Relaxed crystal structures

BaHf(BO3)2 (R-3), relaxed in r2SCAN+rVV10:
{"group": "R-3", "cell": {"a": 5.16, "c": 16.681}, "sites": [["Ba", "3a", 0, 0, 0], ["Hf", "3b", 0, 0, 0.5], ["B", "6c", 0, 0, 0.2387], ["O", "18f", 0.2022, -0.0983, 0.2404]]}

BaSi2O5 (Pnma), relaxed in r2SCAN+rVV10:
{"group": "Pnma", "cell": {"a": 13.507, "b": 7.666, "c": 4.587}, "sites": [["Ba", "4c", 0.457, 0.75, 0.7143], ["Si", "8d", 0.3169, 0.0485, 0.13], ["O", "4c", 0.339, 0.25, 1.0283], ["O", "8d", 0.4138, 0.9631, 0.2588], ["O", "8d", 0.2188, 0.0577, 0.3389]]}

BaSi(BO3)2 (R-3), relaxed in r2SCAN+rVV10:
{"group": "R-3", "cell": {"a": 4.753, "c": 16.735}, "sites": [["Ba", "3a", 0, 0, 0], ["Si", "3b", 0, 0, 0.5], ["B", "6c", 0, 0, 0.2235], ["O", "18f", 0.2278, -0.096, 0.229]]}

BaGe(BO3)2 (R-3), relaxed in r2SCAN+rVV10:
{"group": "R-3", "cell": {"a": 4.845, "c": 17.171}, "sites": [["Ba", "3a", 0, 0, 0], ["Ge", "3b", 0, 0, 0.5], ["B", "6c", 0, 0, 0.2256], ["O", "18f", 0.2357, -0.0783, 0.2311]]}

BaGe(BO3)2 (I4/m), relaxed in r2SCAN+rVV10:
{"group": "I4/m", "cell": {"a": 7.165, "c": 8.76}, "sites": [["Ba", "4e", 0, 0, 0.231], ["Ge", "4d", 0, 0.5, 0.25], ["B", "8h", 0.2407, 0.3955, 0], ["O", "8h", 0.2785, 0.5937, 0], ["O", "16i", 0.1314, 0.3432, 0.1394]]}
